Relaxed structures from a DFT study of As on Si's site at the extrinsic stacking fault on (111) in SiC (F-43m)

They can include metastable forms and reference structures, such as a clean host or a free molecule. Learned potentials proposed many of the starting structures, and made any amorphous part.

A guest at one site (AsC120Si119, charge +1), relaxed in r2SCAN:
240
Lattice="9.2414 -5.3355 0 0 10.671 0 0 0 25.1666" pbc="T T T"
C 4.621 -2.668 1.879
C 7.702 -2.668 1.879
C 0 0 1.879
C 3.081 0 1.879
C 6.161 0 1.879
C 1.541 2.668 1.879
C 4.621 2.668 1.879
C 7.702 2.668 1.879
C 0 5.336 1.879
C 3.081 5.336 1.879
C 6.161 5.336 1.879
C 1.541 8.003 1.879
Si 6.161 -3.557 2.503
Si 1.541 -0.889 2.503
Si 4.621 -0.889 2.502
Si 7.702 -0.889 2.502
Si 0 1.779 2.503
Si 3.081 1.779 2.503
Si 6.161 1.779 2.502
Si 1.541 4.446 2.502
Si 4.621 4.446 2.502
Si 7.702 4.446 2.503
Si 0 7.114 2.503
Si 3.081 7.114 2.502
C 6.161 -3.557 4.394
C 1.541 -0.889 4.394
C 4.621 -0.889 4.393
C 7.701 -0.889 4.393
C 0 1.779 4.394
C 3.081 1.779 4.394
C 6.161 1.779 4.393
C 1.541 4.446 4.393
C 4.621 4.446 4.393
C 7.702 4.446 4.393
C 0 7.114 4.394
C 3.081 7.114 4.393
Si 7.702 -4.446 5.014
Si 3.081 -1.779 5.015
Si 6.161 -1.778 5.015
Si 1.541 0.889 5.014
Si 4.621 0.889 5.015
Si 7.702 0.889 5.015
Si 0 3.557 5.015
Si 3.081 3.557 5.015
Si 6.161 3.557 5.015
Si 1.541 6.225 5.015
Si 4.621 6.225 5.015
Si 0 8.893 5.014
C 7.701 -4.446 6.909
C 3.081 -1.779 6.908
C 6.161 -1.778 6.908
C 1.541 0.889 6.909
C 4.622 0.89 6.908
C 7.702 0.889 6.908
C 0 3.557 6.908
C 3.082 3.557 6.908
C 6.161 3.557 6.908
C 1.541 6.224 6.908
C 4.621 6.225 6.908
C 0 8.892 6.909
Si 4.621 -2.668 7.528
Si 7.7 -2.666 7.525
Si 0 0 7.524
Si 3.083 0 7.525
Si 6.161 0 7.528
Si 1.542 2.67 7.525
Si 4.621 2.668 7.528
Si 7.701 2.666 7.525
Si 0 5.336 7.528
Si 3.081 5.336 7.528
Si 6.159 5.336 7.525
Si 1.542 8.001 7.525
C 4.622 -2.668 9.422
C 7.7 -2.666 9.421
C 0.001 0 9.429
C 3.084 0 9.421
C 6.161 0 9.422
C 1.542 2.67 9.421
C 4.621 2.667 9.422
C 7.701 2.665 9.421
C 0.001 5.336 9.422
C 3.081 5.336 9.422
C 6.159 5.336 9.421
C 1.542 8.001 9.421
Si 6.16 -3.556 10.048
Si 1.548 -0.894 10.023
Si 4.624 -0.89 10.048
Si 7.701 -0.886 10.048
Si 0 1.787 10.023
Si 3.082 1.779 10.048
Si 6.159 1.777 10.048
Si 1.541 4.449 10.048
Si 4.619 4.445 10.048
Si 7.694 4.442 10.023
Si 0.001 7.113 10.048
Si 3.083 7.112 10.048
C 6.161 -3.557 11.948
C 1.571 -0.907 11.937
C 4.622 -0.891 11.946
C 7.702 -0.888 11.946
C 0.001 1.813 11.937
C 3.082 1.779 11.948
C 6.16 1.778 11.946
C 1.54 4.448 11.946
C 4.62 4.445 11.946
C 7.672 4.429 11.937
C 0.001 7.113 11.948
C 3.083 7.114 11.946
Si 4.619 -2.666 12.578
Si 7.679 -2.65 12.584
As 0.001 0 12.582
Si 3.108 0.011 12.584
Si 6.162 0 12.577
Si 7.698 2.639 12.584
Si 1.564 2.685 12.584
Si 4.624 2.669 12.578
Si 0.001 5.333 12.578
Si 3.081 5.335 12.577
Si 6.135 5.346 12.584
Si 1.544 7.975 12.584
C 4.621 -2.667 14.462
C 7.701 -2.667 14.463
C 0.001 0 14.504
C 3.082 0 14.463
C 6.162 0 14.461
C 1.542 2.668 14.463
C 4.622 2.668 14.462
C 7.702 2.667 14.463
C 0.001 5.335 14.462
C 3.081 5.335 14.461
C 6.161 5.336 14.463
C 1.541 8.002 14.463
Si 7.678 -4.433 15.116
Si 3.083 -1.78 15.103
Si 6.158 -1.776 15.103
Si 1.564 0.903 15.116
Si 4.626 0.891 15.103
Si 7.701 0.884 15.103
Si 0.001 3.56 15.103
Si 3.085 3.56 15.103
Si 6.159 3.556 15.103
Si 1.542 6.22 15.103
Si 4.617 6.227 15.103
Si 0.001 8.866 15.116
C 7.702 -4.446 16.992
C 3.081 -1.778 16.989
C 6.162 -1.778 16.989
C 1.541 0.889 16.992
C 4.621 0.889 16.989
C 7.702 0.889 16.989
C 0.001 3.557 16.989
C 3.081 3.557 16.989
C 6.162 3.557 16.989
C 1.541 6.225 16.989
C 4.621 6.225 16.989
C 0.001 8.893 16.992
Si 4.622 -2.668 17.621
Si 7.702 -2.664 17.623
Si 0.001 0 17.625
Si 3.084 -0.002 17.623
Si 6.162 0 17.621
Si 1.541 2.671 17.623
Si 4.621 2.668 17.621
Si 7.699 2.666 17.623
Si 0.001 5.336 17.621
Si 3.081 5.336 17.621
Si 6.159 5.334 17.623
Si 1.544 8.002 17.623
C 4.621 -2.668 19.502
C 7.702 -2.668 19.502
C 0.001 0 19.502
C 3.081 0 19.502
C 6.161 0 19.502
C 1.541 2.668 19.502
C 4.621 2.668 19.502
C 7.702 2.668 19.502
C 0.001 5.336 19.502
C 3.081 5.336 19.502
C 6.161 5.336 19.502
C 1.541 8.003 19.502
Si 6.161 -3.557 20.134
Si 1.541 -0.889 20.134
Si 4.622 -0.889 20.134
Si 7.702 -0.889 20.134
Si 0.001 1.779 20.134
Si 3.081 1.779 20.134
Si 6.161 1.778 20.134
Si 1.541 4.447 20.134
Si 4.621 4.446 20.134
Si 7.701 4.446 20.134
Si 0.001 7.114 20.134
Si 3.081 7.114 20.134
C 6.161 -3.557 22.017
C 1.541 -0.889 22.017
C 4.621 -0.889 22.017
C 7.702 -0.889 22.017
C 0 1.779 22.017
C 3.081 1.779 22.017
C 6.161 1.779 22.017
C 1.541 4.446 22.017
C 4.621 4.446 22.017
C 7.702 4.446 22.017
C 0 7.114 22.017
C 3.081 7.114 22.017
Si 7.702 -4.446 22.646
Si 3.081 -1.778 22.646
Si 6.161 -1.778 22.646
Si 1.541 0.889 22.646
Si 4.621 0.889 22.646
Si 7.702 0.889 22.646
Si 0 3.557 22.646
Si 3.081 3.557 22.646
Si 6.161 3.557 22.646
Si 1.541 6.225 22.646
Si 4.621 6.225 22.646
Si 0 8.893 22.646
C 7.702 -4.446 24.531
C 3.081 -1.778 24.531
C 6.161 -1.778 24.531
C 1.541 0.889 24.531
C 4.621 0.889 24.531
C 7.702 0.889 24.531
C 0 3.557 24.531
C 3.081 3.557 24.531
C 6.161 3.557 24.531
C 1.541 6.225 24.531
C 4.621 6.225 24.531
C 0 8.893 24.531
Si 4.621 -2.668 25.157
Si 7.702 -2.668 25.157
Si 0 0 25.157
Si 3.081 0 25.157
Si 6.161 0 25.157
Si 1.541 2.668 25.157
Si 4.621 2.668 25.157
Si 7.702 2.668 25.157
Si 0 5.336 25.157
Si 3.081 5.336 25.157
Si 6.161 5.336 25.157
Si 1.541 8.003 25.157

A guest at one site (AsC120Si119, charge +1), relaxed in r2SCAN:
240
Lattice="9.2414 -5.3355 0 0 10.671 0 0 0 25.1666" pbc="T T T"
C 4.621 -2.667 1.88
C 7.701 -2.667 1.88
C 0 0 1.88
C 3.081 0 1.88
C 6.161 0 1.88
C 1.541 2.668 1.88
C 4.621 2.668 1.88
C 7.701 2.668 1.88
C 0 5.336 1.88
C 3.081 5.336 1.88
C 6.161 5.336 1.88
C 1.541 8.004 1.88
Si 6.161 -3.557 2.506
Si 1.541 -0.889 2.506
Si 4.621 -0.889 2.506
Si 7.701 -0.889 2.506
Si 0 1.779 2.506
Si 3.081 1.779 2.506
Si 6.161 1.779 2.506
Si 1.541 4.447 2.506
Si 4.621 4.447 2.506
Si 7.701 4.447 2.506
Si 0 7.114 2.506
Si 3.081 7.114 2.506
C 6.161 -3.557 4.394
C 1.541 -0.889 4.394
C 4.621 -0.889 4.394
C 7.702 -0.889 4.394
C 0 1.779 4.395
C 3.081 1.779 4.395
C 6.161 1.779 4.394
C 1.541 4.447 4.394
C 4.621 4.447 4.394
C 7.702 4.447 4.394
C 0.001 7.114 4.394
C 3.081 7.114 4.394
Si 7.702 -4.446 5.018
Si 3.081 -1.778 5.018
Si 6.161 -1.778 5.018
Si 1.541 0.89 5.018
Si 4.621 0.89 5.018
Si 7.702 0.89 5.018
Si 0.001 3.557 5.018
Si 3.081 3.557 5.018
Si 6.162 3.557 5.018
Si 1.541 6.225 5.018
Si 4.621 6.225 5.018
Si 0.001 8.893 5.018
C 7.702 -4.446 6.909
C 3.081 -1.779 6.909
C 6.162 -1.778 6.909
C 1.541 0.889 6.91
C 4.622 0.889 6.909
C 7.702 0.889 6.909
C 0.001 3.557 6.909
C 3.081 3.557 6.909
C 6.162 3.557 6.909
C 1.541 6.225 6.909
C 4.621 6.225 6.909
C 0.001 8.892 6.909
Si 4.622 -2.668 7.53
Si 7.702 -2.668 7.53
Si 0 0 7.529
Si 3.082 0 7.529
Si 6.162 0 7.53
Si 1.541 2.668 7.529
Si 4.622 2.668 7.53
Si 7.702 2.668 7.53
Si 0.001 5.336 7.53
Si 3.081 5.336 7.53
Si 6.161 5.336 7.53
Si 1.541 8.003 7.53
C 4.622 -2.669 9.423
C 7.702 -2.668 9.423
C 0 -0.001 9.423
C 3.082 -0.001 9.423
C 6.163 0 9.423
C 1.541 2.668 9.423
C 4.622 2.668 9.423
C 7.702 2.667 9.423
C 0.001 5.336 9.423
C 3.082 5.336 9.423
C 6.161 5.335 9.423
C 1.541 8.003 9.423
Si 6.162 -3.558 10.049
Si 4.624 -0.891 10.045
Si 7.703 -0.889 10.049
Si 0 1.779 10.043
Si 3.083 1.779 10.043
Si 6.162 1.778 10.049
Si 1.541 4.449 10.045
Si 4.622 4.446 10.049
Si 7.7 4.445 10.045
Si 0.001 7.114 10.049
Si 3.082 7.114 10.049
Si 1.541 9.78 10.043
C 6.162 -3.558 11.948
C 1.541 -0.891 11.946
C 4.625 -0.892 11.947
C 7.703 -0.89 11.948
C 0 1.778 11.946
C 3.082 1.779 11.946
C 6.162 1.778 11.948
C 1.541 4.45 11.947
C 4.621 4.445 11.948
C 7.699 4.444 11.947
C 0.001 7.114 11.948
C 3.082 7.114 11.948
Si 3.086 -0.003 12.538
Si 1.541 2.673 12.538
Si 9.237 5.332 12.538
Si 7.699 -2.667 12.567
Si 6.164 0 12.567
Si 9.24 0.001 12.567
Si 4.625 2.669 12.567
Si 7.702 2.665 12.567
Si 3.083 5.336 12.567
Si 6.16 5.336 12.567
Si 1.541 7.999 12.567
Si 4.622 8 12.567
C 3.114 -0.02 14.444
C 1.541 2.706 14.444
C 9.209 5.316 14.444
C 4.624 -2.669 14.458
C 7.701 -2.668 14.461
C 6.164 -0.002 14.459
C 4.622 2.667 14.461
C 7.699 2.666 14.459
C 0.002 5.338 14.459
C 3.081 5.338 14.459
C 6.16 5.333 14.458
C 1.541 8.002 14.461
Si 6.16 -1.778 15.098
Si 9.22 -1.761 15.102
As 1.541 0.889 15.093
Si 4.648 0.899 15.102
Si 7.702 0.889 15.097
Si 9.237 3.528 15.102
Si 3.103 3.575 15.102
Si 6.163 3.557 15.098
Si 1.541 6.222 15.098
Si 4.622 6.224 15.096
Si 7.675 6.234 15.102
Si 3.086 8.864 15.102
C 7.7 -4.446 16.988
C 6.162 -1.779 16.988
C 1.54 0.889 17.028
C 4.622 0.89 16.988
C 7.701 0.889 16.987
C -0.001 3.557 16.988
C 3.082 3.557 16.988
C 6.161 3.556 16.988
C 1.54 6.225 16.988
C 4.621 6.224 16.987
C 0 8.891 16.988
C 3.081 8.891 16.988
Si 4.625 -2.671 17.622
Si 7.699 -2.666 17.624
Si 3.104 -0.014 17.634
Si 6.165 -0.002 17.622
Si 1.54 2.695 17.634
Si 4.623 2.669 17.624
Si 7.697 2.665 17.622
Si 0 5.34 17.622
Si 3.081 5.34 17.621
Si 6.157 5.333 17.621
Si 9.218 5.322 17.634
Si 1.54 8 17.624
C 4.621 -2.668 19.502
C 7.701 -2.668 19.503
C 0 0 19.505
C 3.08 0 19.505
C 6.161 0 19.502
C 1.54 2.668 19.505
C 4.621 2.668 19.502
C 7.701 2.668 19.502
C 0 5.336 19.502
C 3.081 5.336 19.502
C 6.161 5.336 19.502
C 1.54 8.003 19.503
Si 6.161 -3.557 20.136
Si 9.239 -3.555 20.138
Si 4.624 -0.891 20.138
Si 7.701 -0.889 20.136
Si 3.083 1.78 20.138
Si 6.161 1.778 20.136
Si 4.621 4.447 20.136
Si 7.698 4.445 20.138
Si 1.54 4.45 20.138
Si -0.001 7.114 20.136
Si 3.081 7.114 20.136
Si 1.54 9.779 20.138
C 6.161 -3.557 22.017
C 1.54 -0.889 22.017
C 4.621 -0.889 22.018
C 7.701 -0.889 22.017
C 0 1.779 22.017
C 3.08 1.779 22.017
C 6.161 1.779 22.017
C 1.54 4.447 22.018
C 4.621 4.447 22.017
C 7.701 4.447 22.018
C 0 7.114 22.017
C 3.08 7.114 22.017
Si 7.701 -4.446 22.649
Si 3.081 -1.779 22.649
Si 6.161 -1.778 22.649
Si 1.54 0.89 22.649
Si 4.621 0.89 22.649
Si 7.701 0.89 22.649
Si 0 3.558 22.649
Si 3.081 3.558 22.649
Si 6.161 3.557 22.649
Si 1.54 6.225 22.649
Si 4.621 6.225 22.649
Si 0 8.892 22.649
C 7.701 -4.446 24.532
C 3.081 -1.778 24.532
C 6.161 -1.778 24.532
C 1.54 0.89 24.532
C 4.621 0.89 24.532
C 7.701 0.89 24.532
C 0 3.557 24.532
C 3.081 3.557 24.532
C 6.161 3.557 24.532
C 1.54 6.225 24.532
C 4.621 6.225 24.532
C 0 8.893 24.532
Si 4.621 -2.667 25.161
Si 7.701 -2.667 25.161
Si 0 0 25.161
Si 3.081 0 25.161
Si 6.161 0 25.161
Si 1.54 2.668 25.161
Si 4.621 2.668 25.161
Si 7.701 2.668 25.161
Si 0 5.336 25.161
Si 3.081 5.336 25.161
Si 6.161 5.336 25.161
Si 1.54 8.004 25.161

A guest at one site (AsC120Si119, charge +1), relaxed in r2SCAN:
240
Lattice="9.2414 -5.3355 0 0 10.671 0 0 0 25.1666" pbc="T T T"
C 4.621 -2.669 1.879
C 7.701 -2.668 1.879
C 0 -0.001 1.878
C 3.08 -0.001 1.878
C 6.161 -0.001 1.878
C 1.54 2.667 1.878
C 4.621 2.667 1.878
C 7.701 2.667 1.879
C 0 5.335 1.879
C 3.08 5.335 1.878
C 6.161 5.335 1.879
C 1.54 8.002 1.879
Si 6.161 -3.558 2.501
Si 4.621 -0.89 2.499
Si 7.701 -0.89 2.5
Si 0 1.778 2.499
Si 3.08 1.778 2.498
Si 6.161 1.778 2.499
Si 1.54 4.446 2.499
Si 4.621 4.446 2.499
Si 7.701 4.446 2.5
Si 0 7.113 2.501
Si 3.08 7.113 2.5
Si 1.54 9.781 2.499
C 6.161 -3.558 4.394
C 4.621 -0.891 4.393
C 7.7 -0.89 4.393
C -0.001 1.778 4.393
C 3.08 1.778 4.392
C 6.161 1.778 4.393
C 1.54 4.446 4.393
C 4.621 4.446 4.393
C 7.702 4.446 4.393
C 0 7.113 4.394
C 3.08 7.112 4.393
C 1.54 9.78 4.393
Si 7.701 -4.447 5.014
Si 6.161 -1.78 5.014
Si 9.24 -1.778 5.011
Si 1.539 0.888 5.008
Si 4.622 0.888 5.008
Si 7.701 0.889 5.014
Si 3.08 3.558 5.008
Si 6.162 3.557 5.011
Si 1.54 6.224 5.014
Si 4.621 6.224 5.014
Si 0 8.891 5.014
Si 3.08 8.89 5.011
C 7.701 -4.447 6.909
C 6.161 -1.779 6.909
C 9.238 -1.777 6.908
C 1.539 0.888 6.907
C 4.621 0.888 6.907
C 7.701 0.889 6.909
C 3.08 3.557 6.907
C 6.164 3.558 6.908
C 1.54 6.224 6.909
C 4.621 6.224 6.909
C 0 8.892 6.909
C 3.08 8.888 6.908
Si 7.699 -2.669 7.53
Si 3.08 -0.006 7.502
Si 6.164 -0.003 7.53
Si 1.535 2.67 7.502
Si 4.625 2.67 7.502
Si 7.703 2.666 7.53
Si 0 5.337 7.53
Si 3.08 5.339 7.53
Si 6.161 5.337 7.53
Si 9.238 5.333 7.53
Si 1.538 8.001 7.53
Si 4.623 8.001 7.53
C 7.699 -2.666 9.422
C 3.08 -0.039 9.409
C 6.161 -0.001 9.424
C 9.239 0 9.422
C 1.507 2.686 9.409
C 4.654 2.686 9.409
C 7.703 2.669 9.422
C 3.08 5.336 9.424
C 6.163 5.336 9.422
C 1.541 8 9.422
C 4.62 8 9.422
C -0.001 10.67 9.424
Si 6.161 -3.558 10.06
Si 9.215 -3.567 10.066
Si 4.643 -0.908 10.066
Si 7.703 -0.891 10.061
As 3.08 1.778 10.056
Si 6.188 1.768 10.066
Si 7.699 4.445 10.061
Si 1.535 4.474 10.066
Si 4.625 4.474 10.066
Si 0 7.113 10.06
Si 3.08 7.116 10.061
Si 1.518 9.763 10.066
C 6.161 -3.558 11.95
C 0 7.113 11.95
C 9.24 -3.558 11.951
C 4.622 -0.89 11.951
C 7.701 -0.89 11.951
C 3.08 1.778 11.991
C 6.162 1.777 11.951
C 1.54 4.447 11.951
C 4.621 4.447 11.951
C 7.702 4.446 11.951
C 3.08 7.113 11.951
C 1.539 9.78 11.951
Si 7.697 -2.666 12.584
Si 3.08 -0.028 12.597
Si 6.163 -0.002 12.587
Si 9.237 0.002 12.584
Si 1.517 2.681 12.597
Si 4.644 2.681 12.597
Si 7.706 2.669 12.584
Si 3.08 5.338 12.587
Si 6.165 5.338 12.584
Si 9.239 5.334 12.587
Si 1.54 7.998 12.584
Si 4.621 7.998 12.584
C 4.621 -2.668 14.464
C 7.701 -2.668 14.464
C 0 -0.001 14.465
C 3.081 0 14.467
C 6.161 -0.001 14.465
C 1.541 2.667 14.467
C 4.621 2.667 14.467
C 7.701 2.667 14.464
C 0 5.335 14.464
C 3.081 5.335 14.465
C 6.161 5.335 14.464
C 1.54 8.003 14.464
Si 7.701 -4.446 15.103
Si 6.161 -1.78 15.103
Si 9.238 -1.777 15.105
Si 1.538 0.887 15.105
Si 4.623 0.887 15.105
Si 7.702 0.889 15.103
Si 3.081 3.559 15.105
Si 6.164 3.558 15.105
Si 1.54 6.224 15.103
Si 4.621 6.224 15.103
Si 0 8.891 15.103
Si 3.081 8.888 15.105
C 7.701 -4.447 16.989
C 3.081 -1.779 16.99
C 6.161 -1.779 16.989
C 1.54 0.889 16.989
C 4.621 0.889 16.989
C 7.701 0.889 16.989
C 0 3.556 16.99
C 3.081 3.556 16.989
C 6.161 3.556 16.99
C 1.54 6.224 16.989
C 4.621 6.224 16.989
C 0 8.892 16.989
Si 4.621 -2.668 17.619
Si 7.701 -2.669 17.619
Si 0 -0.001 17.619
Si 3.081 -0.001 17.62
Si 6.162 -0.001 17.619
Si 1.54 2.667 17.62
Si 4.621 2.667 17.62
Si 7.702 2.667 17.62
Si 0 5.335 17.619
Si 3.081 5.335 17.619
Si 6.161 5.335 17.62
Si 1.54 8.003 17.62
C 4.621 -2.668 19.502
C 7.701 -2.668 19.502
C 0 -0.001 19.502
C 3.081 -0.001 19.502
C 6.161 -0.001 19.502
C 1.54 2.667 19.502
C 4.621 2.667 19.502
C 7.701 2.667 19.502
C 0 5.335 19.502
C 3.081 5.335 19.502
C 6.161 5.335 19.502
C 1.54 8.003 19.502
Si 6.161 -3.558 20.131
Si 1.54 -0.89 20.131
Si 4.621 -0.89 20.131
Si 7.701 -0.89 20.131
Si 0 1.778 20.131
Si 3.081 1.778 20.131
Si 6.161 1.778 20.131
Si 1.54 4.446 20.131
Si 4.621 4.446 20.131
Si 7.701 4.446 20.131
Si 0 7.113 20.131
Si 3.081 7.113 20.131
C 6.161 -3.558 22.016
C 1.54 -0.89 22.016
C 4.621 -0.89 22.016
C 7.701 -0.89 22.016
C 0 1.778 22.016
C 3.081 1.778 22.016
C 6.161 1.778 22.016
C 1.54 4.446 22.016
C 4.621 4.446 22.016
C 7.701 4.446 22.016
C 0 7.113 22.016
C 3.081 7.113 22.016
Si 7.701 -4.447 22.643
Si 3.081 -1.779 22.643
Si 6.161 -1.779 22.643
Si 1.54 0.889 22.643
Si 4.621 0.889 22.643
Si 7.701 0.889 22.643
Si 0 3.556 22.643
Si 3.081 3.556 22.643
Si 6.161 3.556 22.643
Si 1.54 6.224 22.643
Si 4.621 6.224 22.643
Si 0 8.892 22.643
C 7.701 -4.447 24.531
C 3.081 -1.779 24.531
C 6.161 -1.779 24.531
C 1.54 0.889 24.531
C 4.621 0.888 24.531
C 7.701 0.889 24.531
C 0 3.556 24.531
C 3.081 3.556 24.531
C 6.161 3.556 24.531
C 1.54 6.224 24.531
C 4.621 6.224 24.531
C 0 8.892 24.531
Si 4.621 -2.669 25.155
Si 7.701 -2.668 25.155
Si 0 -0.001 25.154
Si 3.081 -0.001 25.154
Si 6.161 -0.001 25.154
Si 1.54 2.667 25.154
Si 4.621 2.667 25.154
Si 7.701 2.667 25.155
Si 0 5.335 25.155
Si 3.081 5.335 25.154
Si 6.161 5.335 25.155
Si 1.54 8.002 25.155

A guest at one site (AsC120Si119, charge +1), relaxed in r2SCAN:
240
Lattice="9.2414 -5.3355 0 0 10.671 0 0 0 25.1666" pbc="T T T"
C 4.621 -2.668 1.88
C 7.701 -2.668 1.88
C 0 0 1.88
C 3.08 0 1.88
C 6.161 0 1.88
C 1.54 2.668 1.88
C 4.62 2.668 1.88
C 7.701 2.668 1.88
C 0 5.335 1.88
C 3.08 5.335 1.88
C 6.161 5.335 1.88
C 1.54 8.003 1.88
Si 6.161 -3.557 2.509
Si 1.54 -0.889 2.509
Si 4.621 -0.889 2.509
Si 7.701 -0.889 2.509
Si 0 1.778 2.509
Si 3.08 1.778 2.509
Si 6.161 1.778 2.509
Si 1.54 4.446 2.509
Si 4.62 4.446 2.509
Si 7.701 4.446 2.509
Si 0 7.114 2.509
Si 3.08 7.114 2.509
C 6.161 -3.557 4.395
C 1.54 -0.889 4.395
C 4.62 -0.89 4.395
C 7.701 -0.889 4.395
C 0 1.778 4.395
C 3.08 1.778 4.395
C 6.161 1.778 4.395
C 1.54 4.446 4.395
C 4.62 4.446 4.395
C 7.701 4.446 4.395
C 0 7.114 4.395
C 3.08 7.114 4.395
Si 7.701 -4.447 5.021
Si 3.08 -1.779 5.021
Si 6.161 -1.779 5.021
Si 1.54 0.889 5.021
Si 4.62 0.889 5.021
Si 7.701 0.889 5.021
Si 0 3.557 5.021
Si 3.08 3.557 5.021
Si 6.161 3.557 5.021
Si 1.54 6.225 5.021
Si 4.62 6.224 5.021
Si 0 8.892 5.021
C 7.701 -4.447 6.91
C 3.08 -1.779 6.91
C 6.161 -1.779 6.91
C 1.54 0.889 6.91
C 4.62 0.889 6.91
C 7.701 0.889 6.91
C 0 3.557 6.91
C 3.08 3.557 6.91
C 6.161 3.557 6.91
C 1.54 6.225 6.91
C 4.62 6.224 6.91
C 0 8.892 6.91
Si 4.62 -2.668 7.533
Si 7.701 -2.668 7.533
Si 0 0 7.533
Si 3.08 0 7.533
Si 6.161 0 7.533
Si 1.54 2.668 7.533
Si 4.62 2.667 7.533
Si 7.701 2.667 7.533
Si 0 5.335 7.533
Si 3.08 5.335 7.533
Si 6.161 5.335 7.533
Si 1.54 8.003 7.533
C 4.62 -2.668 9.423
C 7.701 -2.668 9.424
C 0 0 9.424
C 3.08 0 9.424
C 6.161 0 9.423
C 1.54 2.668 9.424
C 4.62 2.667 9.423
C 7.701 2.667 9.424
C 0 5.335 9.423
C 3.08 5.335 9.423
C 6.161 5.335 9.424
C 1.54 8.003 9.424
Si 6.16 -3.557 10.05
Si 1.54 -0.89 10.049
Si 4.621 -0.89 10.049
Si 7.701 -0.889 10.05
Si 0 1.778 10.049
Si 3.08 1.778 10.05
Si 6.16 1.778 10.05
Si 1.54 4.446 10.049
Si 4.62 4.446 10.049
Si 7.701 4.446 10.049
Si 0 7.113 10.05
Si 3.081 7.113 10.049
C 6.161 -3.557 11.948
C 1.54 -0.89 11.949
C 4.621 -0.89 11.947
C 7.701 -0.889 11.947
C 0 1.778 11.949
C 3.08 1.778 11.948
C 6.16 1.778 11.947
C 1.54 4.447 11.947
C 4.62 4.445 11.947
C 7.701 4.446 11.949
C 0 7.113 11.948
C 3.081 7.113 11.947
Si 4.62 -2.668 12.566
Si 7.7 -2.666 12.563
Si 0 0 12.561
Si 3.082 -0.001 12.563
Si 6.161 0 12.566
Si 1.541 2.669 12.563
Si 4.621 2.668 12.566
Si 7.7 2.666 12.563
Si 0 5.335 12.566
Si 3.08 5.335 12.566
Si 6.159 5.335 12.563
Si 1.541 8.001 12.563
C 4.62 -2.668 14.46
C 7.7 -2.666 14.458
C 0 0 14.466
C 3.083 -0.001 14.458
C 6.161 0 14.459
C 1.541 2.67 14.458
C 4.621 2.668 14.46
C 7.7 2.666 14.458
C 0 5.335 14.46
C 3.08 5.335 14.459
C 6.158 5.335 14.458
C 1.542 8.001 14.458
Si 7.694 -4.442 15.061
Si 3.082 -1.779 15.086
Si 6.159 -1.777 15.086
Si 1.547 0.893 15.061
Si 4.623 0.89 15.086
Si 7.701 0.886 15.086
Si 0 3.558 15.086
Si 3.083 3.558 15.086
Si 6.16 3.556 15.086
Si 1.541 6.222 15.086
Si 4.618 6.226 15.086
Si 0 8.884 15.061
C 7.671 -4.429 16.975
C 3.081 -1.779 16.985
C 6.159 -1.778 16.984
C 1.57 0.906 16.975
C 4.622 0.891 16.984
C 7.702 0.888 16.984
C 0 3.558 16.985
C 3.082 3.557 16.984
C 6.16 3.556 16.985
C 1.539 6.223 16.984
C 4.62 6.226 16.984
C 0 8.858 16.975
Si 4.623 -2.669 17.616
Si 7.697 -2.639 17.622
As 0 0 17.62
Si 3.107 -0.011 17.622
Si 6.161 0 17.615
Si 1.544 2.696 17.622
Si 4.618 2.666 17.616
Si 7.678 2.65 17.622
Si 0 5.338 17.616
Si 3.08 5.335 17.615
Si 6.134 5.324 17.622
Si 1.563 7.986 17.622
C 4.622 -2.668 19.5
C 7.701 -2.667 19.501
C 0 0 19.544
C 3.082 0 19.501
C 6.161 0 19.499
C 1.54 2.669 19.501
C 4.62 2.667 19.5
C 7.7 2.667 19.501
C 0 5.337 19.5
C 3.08 5.335 19.499
C 6.16 5.335 19.501
C 1.541 8.002 19.501
Si 6.159 -3.556 20.137
Si 1.564 -0.903 20.15
Si 4.625 -0.892 20.137
Si 7.701 -0.884 20.137
Si 0 1.806 20.15
Si 3.083 1.78 20.137
Si 6.156 1.776 20.137
Si 4.616 4.444 20.137
Si 7.677 4.433 20.15
Si 1.541 4.452 20.137
Si 0 7.111 20.137
Si 3.085 7.111 20.137
C 6.161 -3.557 22.017
C 1.54 -0.889 22.021
C 4.621 -0.889 22.017
C 7.701 -0.889 22.017
C 0 1.778 22.021
C 3.08 1.778 22.017
C 6.161 1.778 22.017
C 1.54 4.447 22.017
C 4.62 4.446 22.017
C 7.701 4.446 22.021
C 0 7.114 22.017
C 3.081 7.114 22.017
Si 7.699 -4.445 22.653
Si 3.084 -1.78 22.653
Si 6.161 -1.778 22.651
Si 1.543 0.891 22.653
Si 4.621 0.889 22.651
Si 7.701 0.889 22.651
Si 0 3.561 22.653
Si 3.08 3.557 22.651
Si 6.158 3.555 22.653
Si 1.541 6.225 22.651
Si 4.62 6.224 22.651
Si 0 8.89 22.653
C 7.701 -4.446 24.533
C 3.08 -1.779 24.533
C 6.161 -1.779 24.532
C 1.54 0.889 24.533
C 4.62 0.889 24.532
C 7.701 0.889 24.532
C 0 3.557 24.533
C 3.08 3.557 24.532
C 6.161 3.557 24.533
C 1.54 6.225 24.532
C 4.621 6.225 24.532
C 0 8.892 24.533
Si 4.621 -2.668 25.164
Si 7.701 -2.667 25.164
Si 0 0 25.164
Si 3.081 0 25.164
Si 6.161 0 25.163
Si 1.54 2.668 25.164
Si 4.62 2.667 25.164
Si 7.701 2.667 25.164
Si 0 5.336 25.164
Si 3.08 5.335 25.163
Si 6.16 5.335 25.164
Si 1.54 8.003 25.164
